Relaxed structures from a DFT study of Zr on Si's site at the extrinsic stacking fault on (111) in Si (Fd-3m)

They can include metastable forms, forms that only their symmetry keeps from distorting, and reference structures, such as a clean host or a free molecule. Many lattices were held, and may come from another functional. Learned potentials proposed many of the starting structures, and made any amorphous part.

A periodic cell with the fault and a point defect at one site (239 Si and 1 Zr atoms), relaxed in r2SCAN:
240
Lattice="11.54 -6.6626 0 0 13.3252 0 0 0 31.4439" pbc="T T T"
Si 5.77 -3.33 2.341
Si 9.619 -3.332 2.34
Si 3.847 0 2.339
Si 7.695 -0.001 2.345
Si 1.924 3.33 2.339
Si 5.77 3.33 2.339
Si 9.615 3.33 2.34
Si 0.002 6.661 2.341
Si 3.847 6.664 2.345
Si 7.692 6.661 2.34
Si 1.924 9.995 2.34
Si -0.001 13.324 2.345
Si 7.694 -4.442 3.123
Si 1.925 -1.109 3.129
Si 5.769 -1.109 3.128
Si 9.621 -1.113 3.129
Si 0.003 2.221 3.128
Si 3.847 2.221 3.127
Si 7.692 2.221 3.129
Si 1.925 5.55 3.128
Si 5.77 5.55 3.128
Si 9.614 5.55 3.129
Si 0 8.883 3.123
Si 3.847 8.887 3.13
Si 7.694 -4.442 5.478
Si 1.925 -1.106 5.486
Si 5.768 -1.106 5.486
Si 9.624 -1.115 5.487
Si 0.005 2.22 5.486
Si 3.847 2.221 5.484
Si 7.689 2.22 5.486
Si 1.926 5.548 5.486
Si 5.767 5.548 5.486
Si 9.61 5.548 5.487
Si 0 8.883 5.479
Si 3.847 8.891 5.487
Si 9.618 -5.553 6.262
Si 3.847 -2.211 6.283
Si 7.693 -2.22 6.262
Si 1.927 1.112 6.28
Si 5.767 1.112 6.28
Si 9.616 1.11 6.262
Si 0.009 4.437 6.283
Si 3.847 4.437 6.28
Si 7.685 4.437 6.283
Si 1.924 7.772 6.262
Si 5.77 7.772 6.262
Si 0.001 11.105 6.262
Si 9.619 -5.552 8.615
Si 3.847 -2.2 8.645
Si 7.692 -2.219 8.615
Si 1.933 1.116 8.64
Si 5.76 1.116 8.64
Si 9.615 1.11 8.615
Si 0.018 4.431 8.645
Si 3.846 4.431 8.64
Si 7.675 4.431 8.645
Si 1.925 7.771 8.615
Si 5.769 7.771 8.615
Si 0.001 11.106 8.615
Si 9.616 -3.33 9.396
Si 0.003 0.001 9.401
Si 7.691 0.002 9.401
Si 11.538 0 9.396
Si 9.618 3.333 9.396
Si 3.847 6.659 9.401
Si 7.695 6.663 9.396
Si 1.924 9.992 9.396
Si 5.769 9.992 9.396
Si 3.847 0.019 9.468
Si 1.94 3.321 9.468
Si 5.753 3.322 9.467
Si 9.616 -3.331 11.745
Si 9.617 3.332 11.745
Si -0.001 6.662 11.745
Si 7.694 6.662 11.745
Si 1.923 9.993 11.745
Si 5.769 9.993 11.745
Si 0.001 0 11.753
Si 7.692 0 11.753
Si 3.846 0.081 11.842
Si 1.994 3.29 11.842
Si 5.699 3.29 11.841
Si 3.846 6.661 11.753
Si 7.693 -4.442 12.533
Si 1.929 -1.114 12.527
Si 5.764 -1.114 12.527
Si 9.616 -1.111 12.531
Si 0 2.228 12.527
Si 7.693 2.228 12.527
Si 1.917 5.548 12.527
Si 5.776 5.548 12.527
Si 9.617 5.552 12.531
Si 0 8.883 12.533
Si 3.847 8.883 12.531
Si 3.847 2.221 12.912
Si 11.428 -4.462 14.889
Si 7.694 -4.442 14.901
Si 5.843 -1.198 14.889
Si 9.619 -1.112 14.904
Si 7.805 2.201 14.888
Si 9.614 5.55 14.904
Si 1.884 5.659 14.889
Si 5.809 5.659 14.889
Si 0.001 8.883 14.901
Si 3.847 8.886 14.904
Si 1.85 12.128 14.889
Si 3.847 -0.314 15.647
Si 1.651 3.488 15.647
Si 6.044 3.489 15.648
Si 9.564 -3.319 15.7
Si 7.703 -0.006 15.702
Si 11.503 0.04 15.7
Si 9.669 3.342 15.7
Si 3.846 6.674 15.702
Si 7.73 6.702 15.7
Si 11.53 6.656 15.702
Si 1.908 9.942 15.7
Si 5.787 9.942 15.7
Zr 3.848 2.221 15.821
Si 9.608 -3.332 18.049
Si 3.847 -0.046 18.016
Si 7.702 -0.005 18.046
Si 11.537 0.008 18.049
Si 9.626 3.33 18.048
Si 1.884 3.354 18.016
Si 5.81 3.354 18.016
Si 3.847 6.672 18.046
Si 7.697 6.67 18.049
Si 11.533 6.658 18.046
Si 1.919 9.987 18.049
Si 5.775 9.987 18.049
Si 9.617 -5.55 18.845
Si 7.691 -2.222 18.845
Si 11.519 -2.209 18.849
Si 1.926 1.111 18.795
Si 5.769 1.111 18.795
Si 9.617 1.113 18.845
Si 3.847 4.439 18.795
Si 7.714 4.453 18.849
Si 1.922 7.771 18.845
Si 5.773 7.771 18.845
Si 0.003 11.103 18.845
Si 3.847 11.08 18.849
Si 9.618 -5.55 21.217
Si 7.691 -2.221 21.217
Si 11.534 -2.218 21.221
Si 1.929 1.113 21.186
Si 5.765 1.113 21.186
Si 9.616 1.112 21.217
Si 3.847 4.435 21.186
Si 7.7 4.445 21.221
Si 1.923 7.771 21.217
Si 5.772 7.771 21.217
Si 0.003 11.104 21.217
Si 3.847 11.097 21.22
Si 9.614 -3.331 22.009
Si 0.007 0.003 21.993
Si 3.847 0.001 21.988
Si 7.688 0.003 21.993
Si 11.539 0.003 22.009
Si 1.925 3.33 21.988
Si 5.77 3.331 21.988
Si 9.621 3.332 22.009
Si 3.847 6.655 21.993
Si 7.696 6.665 22.009
Si 1.923 9.991 22.009
Si 5.772 9.991 22.009
Si 3.847 0.002 24.347
Si 1.926 3.33 24.347
Si 5.768 3.33 24.347
Si 5.771 -3.333 24.361
Si 9.616 -3.331 24.361
Si 0.005 0.002 24.35
Si 7.689 0.003 24.35
Si 9.618 3.331 24.361
Si 0 6.663 24.361
Si 3.847 6.657 24.35
Si 7.694 6.663 24.361
Si 1.923 9.992 24.361
Si 7.694 -4.442 25.148
Si 1.926 -1.109 25.139
Si 5.768 -1.109 25.139
Si 9.613 -1.108 25.14
Si 0.003 2.222 25.139
Si 3.847 2.221 25.138
Si 7.692 2.222 25.139
Si 1.924 5.549 25.139
Si 5.77 5.549 25.139
Si 9.621 5.554 25.14
Si 0.001 8.883 25.148
Si 3.847 8.879 25.14
Si 7.694 -4.442 27.503
Si 1.925 -1.11 27.496
Si 5.769 -1.11 27.496
Si 9.615 -1.11 27.497
Si 0.002 2.221 27.496
Si 3.847 2.22 27.496
Si 7.692 2.221 27.496
Si 1.924 5.55 27.496
Si 5.77 5.55 27.496
Si 9.619 5.553 27.497
Si 0 8.883 27.503
Si 3.847 8.88 27.497
Si 9.619 -5.552 28.285
Si 3.847 -2.222 28.282
Si 7.692 -2.22 28.285
Si 1.924 1.11 28.284
Si 5.77 1.11 28.284
Si 9.615 1.111 28.285
Si 0 4.442 28.282
Si 3.847 4.441 28.284
Si 7.695 4.442 28.282
Si 1.924 7.771 28.285
Si 5.77 7.771 28.285
Si 0.002 11.105 28.285
Si 9.618 -5.553 30.642
Si 3.847 -2.221 30.639
Si 7.693 -2.22 30.642
Si 1.923 1.11 30.641
Si 5.771 1.11 30.641
Si 9.616 1.11 30.642
Si 0 4.441 30.639
Si 3.847 4.442 30.641
Si 7.694 4.441 30.639
Si 1.924 7.772 30.642
Si 5.77 7.772 30.642
Si 0.001 11.105 30.642
Si 5.77 -3.331 31.428
Si 9.618 -3.331 31.427
Si 0 0 31.431
Si 3.847 0 31.427
Si 7.694 0 31.431
Si 1.924 3.331 31.426
Si 5.771 3.331 31.427
Si 9.617 3.331 31.427
Si 0.001 6.662 31.428
Si 3.847 6.662 31.431
Si 7.694 6.662 31.427
Si 1.924 9.994 31.427

A periodic cell with the fault and a point defect at one site (239 Si and 1 Zr atoms), relaxed in r2SCAN:
240
Lattice="11.54 -6.6626 0 0 13.3252 0 0 0 31.4439" pbc="T T T"
Si 9.614 -3.332 2.337
Si 0.001 0 2.333
Si 3.844 -0.001 2.338
Si 7.688 0 2.333
Si 11.537 -0.001 2.337
Si 1.921 3.33 2.338
Si 5.768 3.33 2.338
Si 9.615 3.33 2.337
Si 3.844 6.658 2.333
Si 7.692 6.662 2.337
Si 1.921 9.991 2.337
Si 5.768 9.992 2.337
Si 11.538 -4.443 3.119
Si 5.768 -1.112 3.119
Si 9.61 -1.109 3.114
Si 3.845 2.219 3.123
Si 7.692 2.219 3.119
Si 11.538 2.22 3.122
Si 1.921 5.551 3.119
Si 5.768 5.551 3.119
Si 9.619 5.553 3.114
Si 3.845 8.877 3.114
Si 7.691 8.882 3.122
Si 1.921 12.213 3.119
Si 11.537 -4.443 5.472
Si 5.768 -1.113 5.472
Si 9.607 -1.107 5.465
Si 3.845 2.219 5.477
Si 7.692 2.22 5.472
Si 11.538 2.219 5.477
Si 1.92 5.551 5.472
Si 5.769 5.551 5.472
Si 9.622 5.555 5.465
Si 3.845 8.873 5.465
Si 7.691 8.882 5.477
Si 1.921 12.212 5.472
Si 11.528 -2.217 6.24
Si 7.701 4.446 6.24
Si 3.845 11.091 6.24
Si 9.616 -5.553 6.259
Si 7.69 -2.222 6.259
Si 1.92 1.108 6.258
Si 5.77 1.108 6.258
Si 9.613 1.11 6.259
Si 3.845 4.442 6.258
Si 1.921 7.77 6.259
Si 5.768 7.77 6.259
Si 0 11.104 6.259
Si 9.617 -5.552 8.615
Si 7.689 -2.221 8.615
Si 11.52 -2.212 8.587
Si 1.92 1.108 8.612
Si 5.77 1.108 8.612
Si 9.613 1.111 8.615
Si 3.845 4.442 8.612
Si 7.709 4.451 8.587
Si 1.921 7.769 8.614
Si 5.769 7.769 8.615
Si 0.001 11.104 8.615
Si 3.845 11.082 8.587
Si 9.612 -3.33 9.396
Si 3.845 -0.03 9.363
Si 7.691 -0.001 9.402
Si 11.535 0 9.395
Si 1.897 3.344 9.363
Si 5.793 3.344 9.362
Si 9.618 3.333 9.396
Si 3.845 6.661 9.402
Si 7.695 6.662 9.396
Si 1.923 9.989 9.395
Si 5.768 9.989 9.395
Si -0.001 13.324 9.402
Si 3.845 -0.042 11.706
Si 5.803 3.35 11.706
Si 1.887 3.35 11.706
Si 9.612 -3.331 11.751
Si 7.693 -0.001 11.758
Si 11.536 0 11.75
Si 9.618 3.332 11.751
Si 3.846 6.662 11.758
Si 7.695 6.663 11.751
Si 11.538 6.661 11.758
Si 1.922 9.989 11.751
Si 5.768 9.989 11.75
Si 3.845 2.219 12.295
Si 11.534 -4.44 12.541
Si 5.769 -1.118 12.541
Si 9.616 -1.112 12.545
Si 7.697 2.223 12.541
Si 11.539 2.219 12.543
Si 1.917 5.554 12.541
Si 5.774 5.553 12.541
Si 9.615 5.551 12.545
Si 3.845 8.883 12.545
Si 7.692 8.882 12.543
Si 1.922 12.208 12.541
Si 7.693 -4.442 14.917
Si 11.487 -4.444 14.917
Si 5.797 -1.157 14.917
Si 9.616 -1.111 14.92
Zr 3.846 2.22 14.886
Si 7.746 2.219 14.917
Si 1.896 5.598 14.917
Si 5.795 5.597 14.917
Si 9.615 5.551 14.92
Si 0 8.882 14.917
Si 3.846 8.882 14.92
Si 1.895 12.169 14.917
Si 9.586 -3.326 15.712
Si 7.695 -0.003 15.712
Si 11.518 0.023 15.713
Si 9.647 3.336 15.713
Si 3.846 6.664 15.712
Si 7.713 6.685 15.713
Si 11.536 6.66 15.712
Si 1.913 9.963 15.712
Si 5.78 9.963 15.713
Si 3.846 -0.225 15.793
Si 1.729 3.442 15.793
Si 5.963 3.442 15.793
Si 9.615 -3.331 18.068
Si 3.846 -0.034 18.115
Si 7.697 -0.003 18.065
Si 11.538 -0.001 18.068
Si 1.895 3.347 18.114
Si 5.798 3.347 18.114
Si 9.617 3.332 18.068
Si 3.846 6.666 18.065
Si 7.694 6.662 18.068
Si 11.536 6.659 18.065
Si 1.923 9.991 18.068
Si 5.769 9.992 18.068
Si 9.615 -5.551 18.856
Si 7.691 -2.224 18.856
Si 11.518 -2.21 18.895
Si 1.918 1.106 18.854
Si 5.774 1.106 18.854
Si 9.617 1.111 18.856
Si 3.846 4.447 18.854
Si 7.713 4.452 18.895
Si 1.92 7.772 18.856
Si 5.772 7.772 18.856
Si 0 11.101 18.856
Si 3.846 11.079 18.895
Si 9.617 -5.551 21.231
Si 7.69 -2.222 21.231
Si 1.921 1.108 21.228
Si 5.771 1.108 21.228
Si 9.615 1.112 21.231
Si 3.846 4.443 21.228
Si 1.921 7.77 21.231
Si 5.771 7.77 21.231
Si 0.002 11.103 21.231
Si 11.526 -2.214 21.258
Si 7.707 4.449 21.258
Si 3.846 11.087 21.258
Si 9.608 -3.334 22.029
Si 3.846 -0.004 22.016
Si 7.693 -0.001 22.019
Si 11.537 0.007 22.029
Si 1.92 3.332 22.016
Si 5.772 3.332 22.016
Si 9.624 3.329 22.029
Si 3.846 6.662 22.019
Si 7.696 6.67 22.029
Si 1.917 9.987 22.029
Si 5.775 9.987 22.029
Si -0.001 13.324 22.019
Si 9.612 -3.334 24.378
Si 3.845 -0.001 24.369
Si 7.692 -0.001 24.371
Si 11.538 0.003 24.378
Si 1.922 3.33 24.369
Si 5.769 3.33 24.369
Si 9.619 3.328 24.378
Si 3.846 6.662 24.371
Si 7.692 6.666 24.378
Si 11.539 6.661 24.371
Si 1.919 9.99 24.378
Si 5.772 9.991 24.378
Si 5.769 -1.111 25.153
Si 9.615 -1.111 25.155
Si -0.001 2.22 25.153
Si 3.846 2.22 25.152
Si 7.692 2.22 25.153
Si 1.922 5.551 25.153
Si 5.769 5.551 25.153
Si 9.616 5.551 25.155
Si -0.001 8.882 25.166
Si 3.846 8.882 25.155
Si 7.692 8.883 25.166
Si 1.922 12.214 25.153
Si 11.539 -4.443 27.507
Si 5.768 -1.111 27.507
Si 9.615 -1.112 27.509
Si 3.845 2.22 27.505
Si 7.691 2.22 27.507
Si 11.538 2.219 27.515
Si 1.922 5.55 27.507
Si 5.768 5.551 27.507
Si 9.615 5.551 27.509
Si 3.845 8.882 27.509
Si 7.692 8.882 27.515
Si 1.922 12.214 27.507
Si 7.691 -2.221 28.292
Si 11.539 -2.222 28.291
Si 1.923 1.11 28.289
Si 5.768 1.11 28.289
Si 9.614 1.109 28.292
Si 3.845 4.44 28.289
Si 7.692 4.441 28.291
Si 1.923 7.771 28.292
Si 5.768 7.771 28.292
Si 9.616 7.772 28.292
Si -0.001 11.104 28.292
Si 3.845 11.103 28.291
Si 7.691 -2.222 30.645
Si 11.538 -2.222 30.645
Si 1.922 1.11 30.642
Si 5.767 1.11 30.643
Si 9.614 1.109 30.645
Si 3.845 4.439 30.643
Si 7.691 4.44 30.645
Si 11.538 4.441 30.645
Si 1.922 7.771 30.645
Si 5.768 7.771 30.645
Si 9.615 7.772 30.645
Si 3.845 11.103 30.645
Si 9.614 -3.332 31.428
Si 0 0 31.425
Si 3.845 -0.001 31.428
Si 7.69 0 31.425
Si 11.538 -0.001 31.428
Si 1.922 3.33 31.428
Si 5.768 3.33 31.428
Si 9.615 3.33 31.428
Si 3.845 6.659 31.425
Si 7.692 6.662 31.428
Si 1.921 9.992 31.428
Si 5.768 9.992 31.428

A periodic cell with the fault and a point defect at one site (239 Si and 1 Zr atoms), relaxed in r2SCAN:
240
Lattice="11.54 -6.6626 0 0 13.3252 0 0 0 31.4439" pbc="T T T"
Si 5.769 -3.329 2.346
Si 9.618 -3.333 2.346
Si 0.001 0.001 2.342
Si 3.845 0.001 2.346
Si 7.69 0.001 2.341
Si 1.924 3.33 2.346
Si 5.767 3.33 2.346
Si 9.613 3.329 2.346
Si 0.001 6.661 2.346
Si 3.846 6.66 2.341
Si 7.69 6.661 2.346
Si 1.922 9.996 2.346
Si 7.692 -4.442 3.128
Si 1.923 -1.106 3.135
Si 5.769 -1.106 3.135
Si 9.614 -1.11 3.125
Si 0.003 2.219 3.135
Si 3.846 2.221 3.137
Si 7.688 2.219 3.135
Si 1.926 5.55 3.135
Si 5.766 5.549 3.135
Si 9.617 5.553 3.125
Si -0.001 8.883 3.128
Si 3.846 8.881 3.125
Si 1.924 -1.106 5.494
Si 5.767 -1.105 5.494
Si 9.611 -1.109 5.479
Si 0.004 2.219 5.494
Si 3.846 2.22 5.497
Si 7.687 2.219 5.494
Si 1.926 5.547 5.494
Si 5.765 5.547 5.494
Si 9.621 5.554 5.479
Si -0.001 8.882 5.482
Si 3.846 8.877 5.48
Si 7.692 8.883 5.482
Si 9.617 -5.552 6.268
Si 7.69 -2.221 6.268
Si 11.533 -2.218 6.265
Si 1.93 1.114 6.299
Si 5.762 1.114 6.299
Si 9.615 1.111 6.268
Si 3.846 4.433 6.299
Si 7.699 4.444 6.264
Si 1.922 7.77 6.268
Si 5.77 7.77 6.268
Si 0.001 11.104 6.268
Si 3.846 11.097 6.265
Si 9.617 -5.552 8.621
Si 7.691 -2.222 8.621
Si 11.519 -2.21 8.617
Si 9.616 1.111 8.621
Si 7.713 4.452 8.617
Si 1.922 7.771 8.621
Si 5.771 7.771 8.621
Si 0.001 11.103 8.621
Si 3.846 11.08 8.617
Si 1.925 1.111 8.671
Si 5.768 1.11 8.671
Si 3.846 4.438 8.671
Si 9.608 -3.334 9.415
Si 3.846 -0.047 9.447
Si 7.701 -0.005 9.418
Si 11.537 0.007 9.415
Si 9.625 3.329 9.415
Si 1.883 3.354 9.447
Si 5.81 3.354 9.447
Si 3.847 6.67 9.418
Si 7.696 6.669 9.415
Si 11.532 6.657 9.418
Si 1.917 9.986 9.415
Si 5.775 9.987 9.415
Zr 3.847 2.22 11.654
Si 9.565 -3.321 11.766
Si 3.846 -0.315 11.817
Si 7.703 -0.008 11.764
Si 11.505 0.039 11.766
Si 9.668 3.34 11.766
Si 1.651 3.487 11.817
Si 6.043 3.488 11.816
Si 3.846 6.674 11.764
Si 7.728 6.701 11.766
Si 11.529 6.655 11.764
Si 1.907 9.943 11.766
Si 5.788 9.942 11.766
Si 11.429 -4.464 12.578
Si 7.694 -4.443 12.566
Si 5.843 -1.198 12.578
Si 9.62 -1.113 12.562
Si 7.804 2.199 12.579
Si 9.613 5.549 12.562
Si 1.885 5.657 12.578
Si 5.807 5.657 12.579
Si 0.001 8.882 12.566
Si 3.847 8.886 12.562
Si 1.85 12.128 12.578
Si 3.847 2.219 14.561
Si 7.694 -4.443 14.934
Si 1.929 -1.115 14.94
Si 5.765 -1.115 14.94
Si 9.618 -1.112 14.935
Si 0 2.226 14.94
Si 7.693 2.227 14.941
Si 1.918 5.547 14.94
Si 5.776 5.547 14.941
Si 9.616 5.551 14.935
Si 0 8.882 14.934
Si 3.847 8.883 14.935
Si 3.847 0.078 15.626
Si 1.993 3.29 15.626
Si 5.701 3.29 15.627
Si 9.616 -3.332 15.721
Si 0 -0.001 15.713
Si 7.693 -0.001 15.713
Si 9.617 3.331 15.721
Si 0 6.661 15.721
Si 3.847 6.661 15.713
Si 7.694 6.662 15.721
Si 1.924 9.992 15.722
Si 5.77 9.992 15.722
Si 3.848 0.018 17.998
Si 1.94 3.321 17.998
Si 5.755 3.321 17.999
Si 9.617 -3.33 18.069
Si 0.004 0.001 18.063
Si 7.691 0.001 18.063
Si 9.618 3.332 18.068
Si -0.001 6.662 18.068
Si 3.848 6.658 18.063
Si 7.696 6.662 18.068
Si 1.925 9.992 18.069
Si 5.77 9.992 18.069
Si 3.847 -2.201 18.824
Si 1.933 1.115 18.828
Si 5.761 1.115 18.828
Si 0.019 4.431 18.824
Si 3.847 4.43 18.828
Si 7.676 4.431 18.824
Si 9.62 -5.553 18.851
Si 7.693 -2.219 18.851
Si 9.615 1.109 18.851
Si 1.926 7.77 18.851
Si 5.769 7.77 18.851
Si 0.002 11.106 18.851
Si 9.618 -5.554 21.223
Si 3.847 -2.212 21.204
Si 7.695 -2.22 21.223
Si 1.927 1.112 21.206
Si 5.768 1.112 21.206
Si 9.617 1.109 21.223
Si 0.008 4.437 21.204
Si 3.848 4.438 21.206
Si 7.686 4.437 21.204
Si 1.925 7.773 21.223
Si 5.77 7.773 21.223
Si 0 11.105 21.223
Si 5.767 -3.328 22.004
Si 9.622 -3.33 22.004
Si 0.006 0.002 22.006
Si 3.848 0.003 22.003
Si 7.69 0.002 22.006
Si 1.927 3.329 22.003
Si 5.768 3.33 22.003
Si 9.613 3.333 22.004
Si 0.002 6.657 22.004
Si 3.848 6.657 22.005
Si 7.694 6.657 22.004
Si 1.928 9.997 22.004
Si 5.768 -3.33 24.359
Si 9.62 -3.33 24.359
Si 0.002 0.001 24.36
Si 3.847 0.001 24.358
Si 7.692 0.001 24.36
Si 1.925 3.331 24.358
Si 5.77 3.331 24.359
Si 9.615 3.332 24.359
Si 0.001 6.66 24.359
Si 3.847 6.661 24.36
Si 7.694 6.66 24.359
Si 1.926 9.996 24.359
Si 7.694 -4.442 25.14
Si 1.925 -1.11 25.146
Si 5.77 -1.11 25.146
Si 9.616 -1.11 25.145
Si 0.002 2.221 25.146
Si 3.847 2.221 25.145
Si 7.693 2.221 25.146
Si 1.924 5.551 25.146
Si 5.771 5.551 25.146
Si 9.618 5.553 25.145
Si 0.001 8.884 25.14
Si 3.847 8.883 25.145
Si 7.693 -4.441 27.498
Si 1.923 -1.11 27.503
Si 5.769 -1.11 27.503
Si 9.617 -1.11 27.502
Si 0 2.221 27.503
Si 3.846 2.221 27.501
Si 7.693 2.221 27.503
Si 1.923 5.552 27.502
Si 5.77 5.552 27.503
Si 9.616 5.552 27.502
Si 0 8.884 27.498
Si 3.847 8.884 27.502
Si 9.616 -5.552 28.288
Si 3.847 -2.22 28.289
Si 7.694 -2.221 28.288
Si 1.924 1.111 28.288
Si 5.769 1.111 28.288
Si 9.617 1.111 28.287
Si 0 4.442 28.289
Si 3.847 4.441 28.288
Si 7.693 4.442 28.289
Si 1.923 7.774 28.287
Si 5.77 7.774 28.287
Si 0 11.104 28.288
Si 3.846 -2.22 30.646
Si 7.693 -2.221 30.645
Si 1.923 1.111 30.645
Si 5.768 1.111 30.645
Si 9.617 1.11 30.645
Si 0 4.441 30.646
Si 3.846 4.441 30.644
Si 7.692 4.441 30.646
Si 11.538 4.441 30.645
Si 1.922 7.774 30.645
Si 5.769 7.774 30.645
Si 9.615 7.773 30.645
Si 5.77 -3.33 31.433
Si 9.617 -3.332 31.433
Si 0 0 31.43
Si 3.846 0.001 31.433
Si 7.692 0.001 31.429
Si 1.923 3.331 31.433
Si 5.769 3.331 31.433
Si 9.615 3.33 31.433
Si 0.001 6.662 31.433
Si 3.846 6.662 31.429
Si 7.691 6.662 31.433
Si 1.923 9.996 31.433
